Relaxed crystal structures

MgNiBe4 (F-43m), relaxed in r2SCAN:
{"group": "F-43m", "cell": {"a": 6.122}, "sites": [["Ni", "4a", 0, 0, 0], ["Mg", "4c", 0.25, 0.25, 0.25], ["Be", "16e", 0.6267, 0.6267, 0.6267]]}

V2FeNiGe2 (P-4m2), relaxed in r2SCAN:
{"group": "P-4m2", "cell": {"a": 3.878, "c": 5.511}, "sites": [["Fe", "1a", 0, 0, 0], ["Ni", "1c", 0.5, 0.5, 0.5], ["V", "2g", 0, 0.5, 0.2388], ["Ge", "2g", 0, 0.5, 0.7468]]}

ZrNiGe (F-43m), relaxed in PBEsol:
{"group": "F-43m", "cell": {"a": 5.821}, "sites": [["Zr", "4b", 0.5, 0.5, 0.5], ["Ni", "4c", 0.25, 0.25, 0.25], ["Ge", "4a", 0, 0, 0]]}
